Relaxed structures from a DFT study of Sb on W's site at the 1/2⟨111⟩ screw dislocation in W (Im-3m)

They can include metastable forms and reference structures, such as a clean host or a free molecule. Learned potentials proposed many of the starting structures, and made any amorphous part.

The defect in the dipole's cell (SbW692), relaxed in PBEsol with the first 510 atoms held:
693
Lattice="27.0911 -24.573 1.3645 27.0911 24.573 -1.3645 0 0 8.1959" pbc="T T T"
W 27.739 21.22 -1.048
W 14.846 12.286 -0.56
W 38.057 12.286 -0.622
W 18.725 10.058 -0.394
W 34.188 10.056 -0.444
W 18.725 14.513 -0.394
W 34.188 14.516 -0.444
W 18.73 5.598 -0.292
W 22.596 7.825 -0.271
W 30.321 7.82 -0.297
W 26.46 10.053 -0.285
W 22.595 12.285 -0.315
W 30.324 12.285 -0.341
W 26.46 14.517 -0.285
W 22.596 16.746 -0.27
W 30.321 16.75 -0.297
W 30.312 3.35 -0.165
W 26.457 5.587 -0.202
W 26.457 18.983 -0.201
W 30.312 21.222 -0.164
W 18.73 1.13 -0.056
W 9.648 3.382 -0.082
W 22.593 3.359 -0.137
W 44.512 5.593 -0.102
W 26.447 1.117 -0.048
W 26.448 23.455 -0.047
W 40.648 3.377 0.072
W 9.663 7.834 0.073
W 18.719 -3.354 0.215
W 34.16 -3.37 0.227
W 14.889 -1.138 0.218
W 38.027 -1.144 0.23
W 40.638 7.83 0.151
W 47.11 -3.366 0.29
W 13.558 5.616 0.33
W 13.552 10.061 0.293
W 4.501 -1.111 0.377
W 43.255 -1.134 0.372
W 50.966 -1.122 0.412
W 36.764 5.599 0.416
W 36.767 10.057 0.356
W 36.767 14.515 0.355
W 14.84 -5.6 0.491
W 8.349 1.134 0.536
W 47.103 1.11 0.531
W 17.436 7.83 0.506
W 32.897 7.823 0.546
W 17.432 12.285 0.46
W 32.9 12.285 0.502
W 32.897 16.749 0.546
W 38.052 -10.062 0.614
W 38.046 -5.617 0.577
W 21.306 10.056 0.584
W 29.036 10.053 0.603
W 25.172 12.285 0.616
W 21.306 14.514 0.584
W 29.035 14.518 0.603
W 13.577 1.143 0.677
W 36.715 1.137 0.689
W 17.444 3.369 0.681
W 32.885 3.353 0.693
W 21.307 5.595 0.679
W 29.031 5.586 0.688
W 25.172 7.822 0.658
W 25.172 16.748 0.659
W 21.307 18.976 0.68
W 29.031 18.985 0.689
W 10.966 -7.831 0.756
W 41.941 -7.835 0.835
W 10.956 -3.378 0.835
W 25.167 3.355 0.781
W 43.236 3.365 0.773
W 25.166 21.217 0.783
W 21.302 1.125 0.865
W 29.02 1.113 0.852
W 8.365 5.604 0.854
W 43.219 7.826 0.924
W 7.092 -5.594 1.009
W 41.956 -3.383 0.989
W 17.446 -1.116 1.026
W 25.157 -1.118 0.955
W 32.874 -1.131 0.963
W 45.821 -5.601 1.074
W 39.346 1.143 1.141
W 12.257 3.415 1.137
W 39.347 5.603 1.138
W 12.257 7.837 1.137
W 39.348 10.059 1.138
W 49.684 -3.36 1.23
W 7.067 -1.116 1.246
W 17.422 -5.593 1.263
W 36.739 -3.383 1.285
W 45.821 -1.131 1.311
W 16.141 10.059 1.327
W 35.477 12.286 1.317
W 16.141 14.512 1.328
W 36.754 -7.834 1.438
W 13.556 -3.378 1.437
W 3.211 1.126 1.408
W 49.675 1.114 1.422
W 16.149 5.603 1.419
W 35.477 7.826 1.351
W 35.476 16.746 1.351
W 13.547 -12.287 1.528
W 13.547 -7.831 1.515
W 35.459 3.365 1.501
W 20.017 7.828 1.501
W 23.884 10.054 1.53
W 31.611 10.053 1.461
W 20.015 12.285 1.454
W 27.748 12.285 1.518
W 23.884 14.516 1.531
W 31.611 14.518 1.461
W 20.017 16.743 1.502
W 10.935 1.141 1.594
W 41.98 1.137 1.584
W 7.069 3.37 1.591
W 45.81 3.354 1.582
W 23.882 5.591 1.617
W 31.605 5.588 1.551
W 27.747 7.82 1.56
W 27.747 16.75 1.561
W 23.882 18.98 1.618
W 31.605 18.983 1.552
W 40.643 -10.062 1.658
W 40.648 -5.617 1.696
W 16.163 1.133 1.737
W 31.592 1.111 1.744
W 20.019 3.365 1.655
W 27.739 3.351 1.683
W 27.739 21.22 1.684
W 9.673 -5.6 1.781
W 23.876 1.121 1.778
W 27.728 -23.452 1.859
W 44.527 -7.831 1.871
W 20.012 -1.111 1.896
W 27.729 -1.121 1.861
W 35.441 -1.134 1.903
W 10.956 5.617 1.943
W 41.931 5.599 1.859
W 41.928 10.058 1.919
W 44.535 -3.37 2.048
W 40.669 -1.142 2.046
W 5.793 -3.355 2.058
W 16.145 -3.365 2.138
W 9.624 -1.138 2.056
W 38.057 7.83 2.124
W 38.057 12.286 2.11
W 35.455 -5.603 2.22
W 1.929 -1.114 2.218
W 48.393 -1.127 2.232
W 38.048 3.378 2.202
W 14.85 7.834 2.201
W 14.846 12.286 2.172
W 16.128 -7.826 2.288
W 5.783 1.13 2.329
W 52.247 1.117 2.321
W 18.725 10.058 2.338
W 34.188 10.056 2.288
W 18.725 14.513 2.338
W 34.188 14.516 2.288
W 44.537 1.116 2.394
W 14.865 3.382 2.354
W 18.73 5.598 2.44
W 34.182 5.592 2.377
W 30.321 7.82 2.435
W 26.46 10.053 2.447
W 22.595 12.285 2.417
W 30.324 12.285 2.391
W 26.46 14.517 2.447
W 30.321 16.75 2.435
W 39.348 -12.287 2.501
W 12.256 -10.059 2.502
W 39.347 -7.838 2.502
W 12.257 -5.603 2.502
W 39.347 -3.416 2.502
W 12.258 -1.144 2.499
W 26.457 5.587 2.53
W 22.596 7.825 2.461
W 22.596 16.746 2.462
W 26.457 18.983 2.531
W 34.158 1.115 2.613
W 9.648 3.382 2.65
W 22.593 3.359 2.595
W 30.312 3.35 2.567
W 44.512 5.593 2.63
W 30.312 21.222 2.568
W 18.73 1.13 2.676
W 26.447 1.117 2.684
W 26.448 23.455 2.685
W 43.239 -5.604 2.786
W 22.584 -1.114 2.787
W 30.302 -1.126 2.774
W 40.648 3.377 2.804
W 9.663 7.834 2.805
W 8.368 -3.366 2.867
W 18.719 -3.354 2.947
W 40.638 7.83 2.883
W 34.16 -3.37 2.959
W 47.11 -3.366 3.022
W 14.889 -1.138 2.95
W 38.027 -1.144 2.962
W 13.552 10.061 3.025
W 4.501 -1.111 3.109
W 43.255 -1.134 3.104
W 50.966 -1.122 3.144
W 13.558 5.616 3.062
W 36.764 5.599 3.148
W 36.767 10.057 3.088
W 36.767 14.515 3.087
W 14.84 -5.6 3.223
W 17.436 7.83 3.238
W 17.432 12.285 3.192
W 32.9 12.285 3.234
W 38.052 -14.512 3.345
W 14.837 -10.058 3.283
W 38.052 -10.062 3.346
W 38.046 -5.617 3.309
W 8.349 1.134 3.268
W 47.103 1.11 3.263
W 32.897 7.823 3.278
W 21.306 10.056 3.316
W 29.036 10.053 3.335
W 25.172 12.285 3.348
W 21.306 14.514 3.316
W 29.035 14.518 3.335
W 32.897 16.749 3.278
W 13.577 1.143 3.409
W 36.715 1.138 3.421
W 17.444 3.369 3.413
W 32.885 3.353 3.425
W 21.307 5.595 3.411
W 29.031 5.586 3.42
W 25.172 7.822 3.39
W 25.172 16.748 3.391
W 21.307 18.976 3.412
W 29.031 18.985 3.421
W 10.966 -7.831 3.488
W 25.167 3.355 3.513
W 43.236 3.365 3.505
W 25.166 21.217 3.515
W 41.941 -7.835 3.567
W 10.956 -3.378 3.567
W 21.302 1.125 3.597
W 29.02 1.113 3.584
W 8.365 5.604 3.586
W 7.092 -5.594 3.741
W 41.956 -3.383 3.721
W 25.157 -1.118 3.687
W 32.874 -1.131 3.695
W 43.219 7.826 3.656
W 45.821 -5.601 3.806
W 17.446 -1.116 3.758
W 39.346 1.143 3.873
W 12.257 3.415 3.869
W 39.347 5.603 3.87
W 12.257 7.837 3.869
W 39.348 10.059 3.87
W 17.422 -5.593 3.995
W 36.739 -3.383 4.017
W 49.684 -3.36 3.962
W 7.067 -1.116 3.978
W 45.821 -1.131 4.042
W 35.477 12.286 4.049
W 3.211 1.126 4.14
W 35.477 7.826 4.083
W 16.141 10.059 4.059
W 16.141 14.512 4.06
W 35.476 16.746 4.083
W 13.547 -7.831 4.247
W 36.754 -7.834 4.17
W 13.556 -3.378 4.169
W 49.675 1.114 4.154
W 35.459 3.365 4.233
W 16.149 5.603 4.151
W 20.017 7.828 4.233
W 31.611 10.053 4.193
W 20.015 12.285 4.186
W 31.611 14.518 4.193
W 20.017 16.743 4.234
W 13.547 -12.287 4.26
W 10.935 1.141 4.326
W 41.98 1.137 4.316
W 7.069 3.37 4.323
W 45.811 3.354 4.314
W 23.882 5.591 4.349
W 31.605 5.588 4.283
W 27.747 7.82 4.292
W 23.884 10.054 4.262
W 27.748 12.285 4.25
W 23.884 14.516 4.263
W 27.747 16.75 4.293
W 31.605 18.983 4.283
W 40.643 -10.062 4.39
W 40.648 -5.617 4.428
W 20.019 3.365 4.387
W 27.739 3.351 4.415
W 23.882 18.98 4.35
W 27.739 21.22 4.416
W 9.673 -5.6 4.513
W 16.163 1.133 4.469
W 23.876 1.121 4.51
W 31.592 1.111 4.475
W 27.728 -23.452 4.591
W 44.527 -7.831 4.603
W 20.012 -1.111 4.628
W 27.729 -1.121 4.593
W 35.441 -1.134 4.635
W 41.931 5.599 4.591
W 10.956 5.617 4.675
W 41.928 10.058 4.651
W 5.793 -3.355 4.79
W 44.535 -3.37 4.78
W 9.624 -1.138 4.788
W 40.669 -1.142 4.778
W 38.057 12.286 4.842
W 16.145 -3.365 4.87
W 38.048 3.378 4.934
W 14.85 7.834 4.933
W 38.057 7.83 4.856
W 14.846 12.286 4.904
W 16.128 -7.827 5.02
W 35.455 -5.603 4.952
W 1.929 -1.114 4.95
W 48.393 -1.127 4.964
W 34.188 10.056 5.02
W 34.188 14.516 5.02
W 5.783 1.13 5.061
W 44.537 1.116 5.126
W 52.247 1.117 5.053
W 14.865 3.382 5.086
W 34.182 5.592 5.109
W 18.725 10.058 5.07
W 22.595 12.285 5.149
W 30.324 12.285 5.123
W 18.725 14.513 5.07
W 39.348 -12.287 5.233
W 12.256 -10.059 5.234
W 39.347 -7.838 5.234
W 12.257 -5.603 5.234
W 39.347 -3.416 5.234
W 12.258 -1.144 5.231
W 18.73 5.598 5.172
W 22.596 7.825 5.193
W 30.321 7.82 5.167
W 26.46 10.053 5.179
W 26.46 14.517 5.179
W 22.596 16.746 5.194
W 30.321 16.75 5.167
W 34.158 1.115 5.345
W 22.593 3.359 5.327
W 30.312 3.35 5.299
W 26.457 5.587 5.262
W 26.457 18.983 5.263
W 30.312 21.222 5.3
W 18.73 1.13 5.408
W 26.447 1.117 5.416
W 9.648 3.382 5.382
W 44.512 5.593 5.362
W 26.448 23.455 5.417
W 43.239 -5.604 5.518
W 22.584 -1.114 5.519
W 30.302 -1.126 5.506
W 40.648 3.377 5.536
W 9.663 7.834 5.537
W 8.368 -3.366 5.599
W 40.638 7.83 5.615
W 18.719 -3.354 5.679
W 34.16 -3.37 5.691
W 14.889 -1.138 5.682
W 38.027 -1.144 5.694
W 47.11 -3.366 5.754
W 4.501 -1.111 5.841
W 43.255 -1.134 5.836
W 13.558 5.616 5.794
W 13.552 10.061 5.757
W 36.767 10.057 5.819
W 36.767 14.515 5.819
W 50.966 -1.122 5.876
W 36.764 5.599 5.88
W 17.432 12.285 5.924
W 14.837 -10.058 6.015
W 14.84 -5.6 5.955
W 38.046 -5.617 6.041
W 8.349 1.134 6
W 47.103 1.11 5.995
W 17.436 7.83 5.97
W 32.897 7.823 6.01
W 21.306 10.056 6.048
W 32.9 12.285 5.966
W 21.306 14.514 6.048
W 32.897 16.749 6.01
W 38.052 -14.512 6.077
W 38.052 -10.062 6.078
W 13.577 1.143 6.141
W 17.444 3.369 6.145
W 21.307 5.595 6.143
W 25.172 7.822 6.122
W 29.036 10.053 6.067
W 25.172 12.285 6.08
W 29.035 14.518 6.067
W 25.172 16.748 6.123
W 21.307 18.976 6.144
W 10.966 -7.831 6.22
W 36.715 1.138 6.153
W 25.167 3.355 6.245
W 32.885 3.353 6.157
W 43.236 3.365 6.237
W 29.031 5.586 6.152
W 29.031 18.985 6.153
W 25.166 21.217 6.247
W 41.941 -7.835 6.299
W 10.956 -3.378 6.299
W 21.302 1.125 6.329
W 29.02 1.113 6.316
W 8.365 5.604 6.318
W 25.157 -1.118 6.419
W 32.874 -1.131 6.427
W 43.219 7.826 6.388
W 7.092 -5.594 6.473
W 45.821 -5.601 6.538
W 41.956 -3.383 6.453
W 17.446 -1.116 6.49
W 39.346 1.143 6.604
W 12.257 3.415 6.601
W 39.347 5.603 6.602
W 12.257 7.837 6.601
W 39.348 10.059 6.602
W 17.422 -5.593 6.727
W 36.739 -3.383 6.749
W 49.684 -3.36 6.693
W 7.067 -1.116 6.71
W 45.821 -1.131 6.774
W 35.477 7.826 6.815
W 16.141 10.059 6.791
W 35.477 12.286 6.781
W 16.141 14.512 6.792
W 35.476 16.746 6.815
W 36.754 -7.834 6.902
W 13.556 -3.378 6.901
W 3.211 1.126 6.872
W 49.675 1.114 6.886
W 16.149 5.603 6.883
W 31.611 10.053 6.925
W 20.015 12.285 6.918
W 31.611 14.518 6.926
W 13.547 -12.287 6.992
W 13.547 -7.831 6.979
W 41.98 1.137 7.048
W 35.459 3.365 6.965
W 45.81 3.354 7.046
W 31.605 5.588 7.015
W 20.017 7.828 6.965
W 27.747 7.82 7.024
W 23.884 10.054 6.994
W 27.748 12.285 6.982
W 23.884 14.516 6.995
W 20.017 16.743 6.966
W 27.747 16.75 7.025
W 31.605 18.983 7.016
W 40.643 -10.062 7.122
W 10.935 1.141 7.058
W 7.069 3.37 7.055
W 20.019 3.365 7.119
W 27.739 3.351 7.147
W 23.882 5.591 7.081
W 23.882 18.98 7.082
W 9.673 -5.6 7.245
W 40.648 -5.617 7.16
W 16.163 1.133 7.201
W 23.876 1.121 7.242
W 31.592 1.111 7.208
W 27.728 -23.452 7.323
W 44.527 -7.831 7.335
W 27.729 -1.121 7.325
W 41.931 5.599 7.323
W 20.012 -1.111 7.36
W 35.441 -1.134 7.367
W 10.956 5.617 7.407
W 41.928 10.058 7.383
W 5.793 -3.355 7.522
W 44.535 -3.37 7.512
W 9.624 -1.138 7.52
W 40.669 -1.142 7.51
W 16.145 -3.365 7.602
W 38.057 7.83 7.588
W 35.455 -5.603 7.684
W 1.929 -1.114 7.682
W 48.393 -1.127 7.696
W 38.048 3.378 7.666
W 14.85 7.834 7.665
W 16.128 -7.827 7.752
W 5.783 1.13 7.793
W 52.247 1.117 7.785
W 14.865 3.382 7.819
W 34.182 5.592 7.841
W 44.537 1.116 7.858
W 39.348 -12.287 7.966
W 12.256 -10.059 7.966
W 39.347 -7.838 7.966
W 12.257 -5.603 7.966
W 39.347 -3.416 7.966
W 12.258 -1.144 7.963
W 34.158 1.115 8.077
W 43.239 -5.604 8.25
W 30.302 -1.126 8.238
W 8.368 -3.366 8.331
W 22.584 -1.114 8.251
W 14.837 -10.058 8.748
W 38.052 -14.512 8.809
W 4.496 3.363 0.617
W 47.089 5.588 0.724
W 29.012 -3.357 1.044
W 25.146 -18.988 1.107
W 25.146 -5.584 1.108
W 21.292 -3.35 1.072
W 32.875 -18.975 1.198
W 21.281 -16.754 1.204
W 29.012 -16.753 1.175
W 25.14 -14.524 1.186
W 21.274 -12.286 1.246
W 29.014 -12.286 1.22
W 25.14 -10.047 1.186
W 21.281 -7.818 1.204
W 29.012 -7.819 1.176
W 32.875 -5.597 1.199
W 32.883 -14.515 1.301
W 32.883 -10.058 1.301
W 17.414 -14.517 1.35
W 17.414 -10.056 1.35
W 36.759 -12.287 1.468
W 23.865 -21.222 1.955
W 27.723 -18.984 2.02
W 27.723 -5.588 2.021
W 23.864 -3.351 1.956
W 31.586 -3.363 1.984
W 23.853 -16.76 2.075
W 31.589 -16.746 2.137
W 27.746 -14.564 2.087
W 23.805 -12.286 2.103
W 27.746 -10.007 2.087
W 23.853 -7.812 2.076
W 31.589 -7.826 2.138
W 19.998 -5.587 2.088
W 19.99 -14.519 2.177
W 31.601 -12.286 2.183
W 19.991 -10.053 2.177
W 35.465 -14.513 2.312
W 16.124 -12.286 2.322
W 35.466 -10.06 2.313
W 48.382 3.348 2.438
W 26.437 -21.219 2.856
W 26.438 -3.353 2.857
W 22.572 -18.987 2.953
W 30.297 -18.978 2.957
W 26.433 -16.76 2.979
W 22.56 -14.524 3.036
Sb 26.44 -12.285 3.024
W 22.56 -10.048 3.036
W 26.433 -7.811 2.98
W 22.573 -5.586 2.954
W 30.297 -5.594 2.958
W 18.706 -16.75 3.093
W 34.17 -16.743 3.133
W 30.308 -14.521 3.055
W 18.703 -12.286 3.134
W 30.308 -10.051 3.056
W 18.706 -7.823 3.093
W 34.17 -7.829 3.134
W 34.173 -12.286 3.181
W 4.494 3.364 3.349
W 47.089 5.587 3.455
W 29.012 -21.215 3.774
W 25.147 -18.987 3.84
W 25.146 -5.585 3.841
W 29.012 -3.358 3.775
W 21.291 -3.349 3.803
W 32.875 -18.974 3.929
W 21.281 -16.753 3.936
W 29.015 -16.756 3.911
W 25.118 -14.563 3.941
W 25.118 -10.008 3.941
W 21.281 -7.819 3.937
W 29.015 -7.816 3.912
W 32.875 -5.598 3.931
W 32.882 -14.515 4.034
W 21.27 -12.286 3.983
W 29.065 -12.285 3.978
W 32.882 -10.058 4.034
W 17.415 -14.517 4.082
W 17.415 -10.056 4.082
W 36.762 -12.287 4.2
W 23.865 -21.223 4.687
W 31.585 -3.364 4.715
W 23.864 -3.35 4.688
W 27.723 -18.984 4.753
W 23.854 -16.757 4.812
W 27.723 -14.522 4.844
W 27.724 -10.05 4.845
W 23.854 -7.815 4.813
W 19.997 -5.587 4.82
W 27.723 -5.588 4.754
W 31.59 -16.747 4.87
W 19.989 -14.519 4.909
W 23.849 -12.286 4.857
W 31.597 -12.286 4.92
W 19.99 -10.053 4.91
W 31.59 -7.825 4.87
W 35.466 -14.513 5.044
W 35.466 -10.06 5.044
W 16.126 -12.286 5.053
W 48.383 3.35 5.17
W 26.437 -21.218 5.588
W 26.437 -3.354 5.59
W 22.57 -18.991 5.684
W 30.298 -18.979 5.69
W 26.435 -16.759 5.715
W 26.434 -7.812 5.716
W 22.57 -5.581 5.685
W 30.298 -5.593 5.691
W 18.707 -16.751 5.826
W 22.559 -14.523 5.772
W 30.307 -14.522 5.791
W 26.432 -12.286 5.807
W 22.559 -10.049 5.772
W 30.308 -10.05 5.792
W 18.707 -7.823 5.826
W 34.169 -16.743 5.866
W 18.702 -12.286 5.868
W 34.178 -12.286 5.914
W 34.169 -7.83 5.866
W 4.495 3.364 6.081
W 47.088 5.587 6.188
W 29.011 -21.217 6.505
W 21.291 -3.35 6.536
W 29.011 -3.356 6.506
W 25.145 -18.985 6.57
W 29.008 -16.745 6.637
W 29.008 -7.827 6.638
W 25.145 -5.586 6.571
W 32.877 -18.975 6.661
W 21.283 -16.754 6.667
W 25.137 -14.528 6.655
W 21.283 -12.286 6.708
W 29.023 -12.286 6.689
W 25.137 -10.044 6.655
W 21.283 -7.818 6.667
W 32.876 -5.597 6.662
W 17.413 -14.518 6.814
W 32.882 -14.512 6.764
W 17.414 -10.055 6.813
W 32.882 -10.06 6.764
W 36.76 -12.287 6.932
W 23.865 -21.224 7.42
W 31.586 -3.364 7.448
W 23.865 -3.349 7.421
W 27.724 -18.982 7.486
W 23.859 -16.749 7.545
W 23.859 -7.823 7.546
W 27.725 -5.59 7.487
W 31.587 -16.747 7.602
W 19.991 -14.517 7.642
W 27.726 -14.528 7.571
W 23.843 -12.286 7.584
W 19.991 -10.055 7.643
W 27.726 -10.043 7.572
W 31.588 -7.825 7.604
W 19.997 -5.587 7.553
W 31.588 -12.286 7.654
W 35.466 -14.514 7.777
W 16.126 -12.286 7.786
W 35.467 -10.059 7.777
W 48.383 3.35 7.903
W 26.438 -21.218 8.319
W 26.438 -3.355 8.321
W 22.572 -18.988 8.415
W 30.3 -18.982 8.42
W 26.431 -16.76 8.439
W 26.431 -12.286 8.436
W 26.431 -7.811 8.44
W 22.572 -5.584 8.416
W 30.3 -5.59 8.421
W 22.56 -14.525 8.496
W 30.308 -14.519 8.516
W 30.308 -10.053 8.516
W 22.56 -10.047 8.496
W 18.706 -16.75 8.557
W 34.169 -16.743 8.596
W 18.698 -12.286 8.599
W 34.175 -12.286 8.644
W 18.706 -7.823 8.557
W 34.169 -7.83 8.597
W 29.012 -21.216 9.238
